Relaxed structures: Pna21 ZnGeN2(010) on Pna21 MgSiN2(010)

1 cell of ZnGeN2(010) on 1 of MgSiN2(010), with [001] along [001]; the film is strained by −3.3% and −4.0% in the plane and +3.0% along its normal. The learned potential PET-MAD placed the film on the substrate, for up to three pairs of terminations. DFT then relaxed up to 6 Å on each side of the interface, with the rest of the substrate held and the rest of the film rigid, and the same atoms of each slab alone.

The interface (12 Ge, 12 Mg, 48 N, 12 Si and 12 Zn atoms), relaxed in r2SCAN+rVV10:
96
Lattice="4.9739 0 0 0 5.2609 0 0 0 51.2" pbc="T T F"
N 2.893 2.103 6.667
Mg 4.916 2.171 6.824
N 0.722 0.272 7.063
Si 2.347 0.647 7.16
N 3.202 4.99 8.291
Mg 2.475 3.116 8.401
Si 4.932 4.886 8.462
N 0.377 3.203 8.644
N 0.383 0.575 9.883
Mg 2.491 0.452 10.125
Si 4.906 2.266 10.061
N 3.179 2.385 10.254
N 0.697 2.888 11.488
Si 2.422 3 11.683
Mg 4.971 4.82 11.666
N 2.87 4.688 11.876
N 2.87 2.057 13.095
Si 2.422 0.37 13.288
Mg 4.971 2.189 13.305
N 0.694 0.257 13.481
N 3.18 5.004 14.713
Mg 2.485 3.072 14.889
Si 4.909 4.891 14.906
N 0.383 3.204 15.098
N 0.383 0.573 16.318
Mg 2.485 0.441 16.528
Si 4.909 2.261 16.511
N 3.18 2.373 16.703
N 0.694 2.888 17.936
Si 2.422 3 18.128
Mg 4.971 4.82 18.111
N 2.87 4.688 18.321
N 2.87 2.057 19.541
Si 2.422 0.37 19.73
Mg 4.972 2.189 19.755
N 0.694 0.256 19.922
N 3.181 5.003 21.149
Mg 2.484 3.075 21.337
Si 4.908 4.893 21.346
N 0.382 3.207 21.552
N 0.381 0.58 22.749
Mg 2.472 0.456 22.947
Si 4.905 2.259 22.962
N 3.178 2.37 23.155
N 0.695 2.885 24.388
Mg 4.951 4.817 24.531
Si 2.42 3.024 24.569
N 2.88 4.695 24.69
N 2.902 2.176 26.018
Ge 2.401 0.405 26.193
Zn 4.907 2.232 26.168
N 0.572 0.337 26.311
N 3.062 4.954 27.744
Zn 2.421 3.047 27.804
N 0.428 3.108 27.927
Ge 4.889 4.87 27.852
N 0.429 0.481 29.389
Zn 2.414 0.427 29.492
Ge 4.886 2.237 29.475
N 3.06 2.327 29.573
N 0.573 2.962 31.024
Ge 2.399 3.046 31.128
Zn 4.901 4.86 31.13
N 2.916 4.803 31.233
N 2.915 2.173 32.671
Ge 2.399 0.414 32.776
Zn 4.901 2.234 32.788
N 0.571 0.339 32.879
N 3.059 4.955 34.33
Zn 2.413 3.06 34.423
Ge 4.887 4.88 34.433
N 0.429 3.122 34.539
N 0.429 0.491 35.977
Zn 2.413 0.429 36.093
Ge 4.887 2.25 36.083
N 3.059 2.325 36.185
N 0.571 2.97 37.638
Ge 2.399 3.044 37.739
Zn 4.901 4.865 37.728
N 2.916 4.803 37.845
N 2.915 2.173 39.283
Ge 2.399 0.414 39.388
Zn 4.901 2.234 39.4
N 0.571 0.339 39.491
N 3.051 4.963 40.95
Zn 2.41 3.063 40.999
Ge 4.879 4.878 41.036
N 0.425 3.118 41.146
N 0.423 0.487 42.583
Ge 4.899 2.242 42.701
Zn 2.403 0.451 42.752
N 3.066 2.313 42.793
Ge 2.303 3.316 44.101
N 0.568 2.98 44.249
Zn 4.76 4.792 44.24
N 2.89 4.903 44.562

The strained slab of Pna21 ZnGeN2(010) alone (12 Ge, 24 N and 12 Zn atoms), relaxed in r2SCAN+rVV10:
48
Lattice="4.9739 0 0 0 5.2609 0 0 0 32" pbc="T T F"
N 2.879 2.28 6.695
N 0.562 0.35 7.007
Zn 4.758 2.163 7.008
Ge 2.302 0.68 7.135
Zn 2.406 3.076 8.5
N 3.061 4.945 8.466
Ge 4.893 4.869 8.55
N 0.426 3.115 8.672
N 0.421 0.481 10.114
Zn 2.408 0.428 10.246
Ge 4.879 2.24 10.216
N 3.05 2.329 10.306
N 0.568 2.962 11.768
Ge 2.395 3.041 11.865
Zn 4.9 4.861 11.861
N 2.913 4.799 11.973
N 2.912 2.169 13.411
Ge 2.397 0.41 13.516
Zn 4.898 2.23 13.528
N 0.569 0.335 13.619
N 3.056 4.951 15.07
Zn 2.41 3.057 15.163
Ge 4.884 4.877 15.173
N 0.426 3.118 15.279
N 0.427 0.487 16.717
Zn 2.411 0.426 16.833
Ge 4.885 2.246 16.823
N 3.057 2.321 16.924
N 0.569 2.967 18.378
Ge 2.397 3.041 18.479
Zn 4.899 4.861 18.468
N 2.913 4.799 18.585
N 2.912 2.169 20.023
Ge 2.397 0.41 20.128
Zn 4.898 2.23 20.14
N 0.569 0.335 20.231
Zn 2.407 3.06 21.739
N 3.048 4.959 21.689
Ge 4.877 4.874 21.776
N 0.422 3.114 21.886
N 0.42 0.483 23.323
Ge 4.897 2.238 23.441
Zn 2.401 0.447 23.491
N 3.064 2.309 23.533
Ge 2.301 3.312 24.841
N 0.565 2.976 24.989
Zn 4.757 4.788 24.98
N 2.888 4.899 25.302

The interface (12 Ge, 12 Mg, 48 N, 12 Si and 12 Zn atoms), relaxed in r2SCAN+rVV10:
96
Lattice="4.9739 0 0 0 5.2609 0 0 0 51.2" pbc="T T F"
N 0.668 2.891 6.67
Mg 4.923 4.757 6.826
N 2.91 4.677 7.092
Si 2.206 3.144 7.15
N 2.884 2.048 8.274
Mg 4.939 2.175 8.442
Si 2.416 0.367 8.459
N 0.69 0.256 8.645
N 3.176 5.019 9.898
Mg 2.484 3.079 10.097
Si 4.907 4.893 10.078
N 0.373 3.203 10.271
N 0.381 0.576 11.491
Mg 2.485 0.441 11.705
Si 4.909 2.261 11.688
N 3.18 2.373 11.881
N 0.694 2.888 13.113
Si 2.422 3 13.306
Mg 4.971 4.82 13.289
N 2.87 4.688 13.498
N 2.87 2.057 14.718
Si 2.422 0.37 14.911
Mg 4.971 2.189 14.928
N 0.694 0.257 15.103
N 3.18 5.004 16.336
Mg 2.485 3.072 16.511
Si 4.909 4.891 16.528
N 0.383 3.204 16.721
N 0.383 0.573 17.941
Si 4.909 2.261 18.134
Mg 2.485 0.441 18.15
N 3.18 2.373 18.326
N 0.694 2.888 19.558
Si 2.422 3 19.747
Mg 4.971 4.82 19.737
N 2.867 4.687 19.938
N 2.87 2.055 21.154
Si 2.424 0.37 21.35
Mg 4.969 2.189 21.377
N 0.696 0.258 21.553
N 3.184 4.998 22.766
Mg 2.471 3.078 22.931
Si 4.907 4.89 22.978
N 0.388 3.207 23.174
N 0.382 0.582 24.385
Mg 2.458 0.445 24.559
Si 4.882 2.264 24.577
N 3.16 2.344 24.701
N 0.575 2.927 26.037
Ge 2.406 3.035 26.214
Zn 4.909 4.859 26.161
N 2.91 4.793 26.325
N 2.908 2.163 27.756
Zn 4.901 2.225 27.828
N 0.565 0.318 27.935
Ge 2.394 0.405 27.859
N 3.052 4.943 29.404
Zn 2.406 3.046 29.495
Ge 4.878 4.859 29.492
N 0.418 3.1 29.591
N 0.423 0.472 31.033
Ge 4.88 2.229 31.138
Zn 2.408 0.412 31.157
N 3.053 2.311 31.241
N 0.567 2.956 32.692
Ge 2.394 3.03 32.795
Zn 4.894 4.85 32.785
N 2.91 4.789 32.901
N 2.911 2.159 34.339
Ge 2.395 0.4 34.445
N 0.567 0.325 34.547
Zn 4.895 2.22 34.455
N 3.053 4.94 36
Zn 2.409 3.046 36.09
Ge 4.881 4.866 36.101
N 0.423 3.108 36.207
N 0.423 0.477 37.645
Zn 2.408 0.416 37.762
Ge 4.881 2.236 37.75
N 3.053 2.311 37.853
N 0.567 2.956 39.304
Ge 2.394 3.03 39.407
Zn 4.894 4.85 39.398
N 2.91 4.789 39.514
Ge 2.389 0.403 41.046
N 2.9 2.167 40.961
Zn 4.887 2.202 41.03
N 0.561 0.309 41.158
N 3.045 4.942 42.605
Ge 4.871 4.845 42.717
N 0.436 3.095 42.817
Zn 2.406 3.06 42.762
Ge 4.666 2.085 44.138
Zn 2.301 0.611 44.227
N 0.401 0.436 44.274
N 3.004 2.378 44.56

The strained slab of Pna21 ZnGeN2(010) alone (12 Ge, 24 N and 12 Zn atoms), relaxed in r2SCAN+rVV10:
48
Lattice="4.9739 0 0 0 5.2609 0 0 0 32" pbc="T T F"
N 0.504 2.893 6.718
Zn 4.79 4.672 7.026
N 2.884 4.828 7
Ge 2.177 3.173 7.115
N 2.914 2.17 8.46
Zn 4.888 2.201 8.5
Ge 2.38 0.419 8.55
N 0.555 0.321 8.674
N 3.043 4.958 10.117
Zn 2.398 3.062 10.235
Ge 4.87 4.856 10.227
N 0.409 3.094 10.311
N 0.416 0.47 11.768
Zn 2.402 0.412 11.878
Ge 4.877 2.229 11.861
N 3.048 2.31 11.967
N 0.562 2.955 13.418
Ge 2.39 3.03 13.521
Zn 4.89 4.85 13.511
N 2.906 4.788 13.627
N 2.906 2.158 15.065
Ge 2.39 0.4 15.171
Zn 4.89 2.22 15.181
N 0.562 0.325 15.272
N 3.048 4.94 16.726
Zn 2.404 3.045 16.816
Ge 4.876 4.866 16.826
N 0.419 3.107 16.933
N 0.418 0.477 18.371
Zn 2.404 0.415 18.488
Ge 4.876 2.235 18.476
N 3.048 2.31 18.579
N 0.562 2.955 20.03
Ge 2.39 3.03 20.133
Zn 4.89 4.85 20.123
N 2.906 4.788 20.239
N 2.896 2.166 21.687
Ge 2.384 0.402 21.772
Zn 4.882 2.202 21.756
N 0.556 0.309 21.884
N 3.04 4.942 23.33
Ge 4.866 4.845 23.443
N 0.431 3.095 23.543
Zn 2.402 3.06 23.488
Ge 4.661 2.084 24.864
N 0.396 0.436 24.999
Zn 2.296 0.61 24.953
N 3 2.377 25.286

The interface (12 Ge, 12 Mg, 48 N, 12 Si and 12 Zn atoms), relaxed in r2SCAN+rVV10:
96
Lattice="4.9739 0 0 0 5.2609 0 0 0 51.2" pbc="T T F"
N 2.893 2.103 6.69
Mg 4.916 2.171 6.847
N 0.722 0.272 7.086
Si 2.347 0.647 7.183
N 3.202 4.99 8.314
Mg 2.475 3.116 8.424
Si 4.932 4.886 8.485
N 0.377 3.203 8.667
N 0.383 0.575 9.906
Mg 2.491 0.452 10.148
Si 4.906 2.266 10.084
N 3.179 2.385 10.277
N 0.697 2.888 11.511
Si 2.422 3 11.706
Mg 4.971 4.82 11.689
N 2.87 4.688 11.899
N 2.87 2.057 13.119
Si 2.422 0.37 13.311
Mg 4.971 2.189 13.328
N 0.694 0.257 13.504
N 3.18 5.004 14.736
Mg 2.485 3.072 14.912
Si 4.909 4.891 14.928
N 0.383 3.204 15.121
N 0.383 0.573 16.341
Si 4.909 2.261 16.534
Mg 2.485 0.441 16.551
N 3.18 2.373 16.726
N 0.694 2.888 17.959
Mg 4.971 4.82 18.134
Si 2.422 3 18.151
N 2.87 4.688 18.344
N 2.87 2.057 19.564
Si 2.424 0.368 19.75
Mg 0.003 2.193 19.79
N 0.695 0.252 19.945
N 3.186 4.992 21.155
Mg 2.485 3.076 21.369
Si 4.904 4.901 21.373
N 0.392 3.22 21.622
N 0.384 0.593 22.758
Mg 2.452 0.447 22.945
Si 4.876 2.239 22.988
N 3.161 2.328 23.164
N 0.669 2.827 24.509
Mg 4.926 4.844 24.536
Si 2.466 3.068 24.574
N 2.871 4.686 24.571
N 3.03 2.302 26.03
Zn 2.405 0.39 26.192
Ge 4.858 2.209 26.163
N 0.41 0.478 26.31
N 0.42 3.113 27.672
Zn 2.41 3.036 27.807
Ge 4.866 4.868 27.837
N 3.046 4.931 27.958
N 0.56 0.323 29.384
Ge 2.386 0.407 29.491
Zn 4.891 2.224 29.453
N 2.901 2.167 29.573
N 2.902 4.793 31.027
Ge 2.386 3.037 31.12
Zn 4.887 4.853 31.137
N 0.558 2.954 31.219
N 3.046 2.308 32.67
Zn 2.4 0.414 32.763
Ge 4.874 2.234 32.773
N 0.416 0.475 32.879
N 0.416 3.106 34.317
Zn 2.4 3.044 34.433
Ge 4.874 4.864 34.423
N 3.046 4.939 34.524
N 0.558 0.324 35.978
Ge 2.386 0.398 36.078
Zn 4.888 2.218 36.068
N 2.902 2.156 36.184
N 2.902 4.787 37.623
Ge 2.386 3.029 37.728
Zn 4.887 4.848 37.739
N 0.558 2.954 37.831
N 3.046 2.308 39.282
Zn 2.4 0.414 39.375
Ge 4.874 2.234 39.385
N 0.416 0.475 39.491
N 0.406 3.098 40.939
Zn 2.392 3.062 41.008
Ge 4.868 4.861 41.024
N 3.04 4.955 41.136
N 0.55 0.322 42.582
Ge 2.376 0.419 42.695
Zn 4.886 2.204 42.739
N 2.915 2.169 42.795
Ge 2.171 3.179 44.115
Zn 4.78 4.654 44.205
N 2.88 4.828 44.251
N 0.509 2.886 44.538
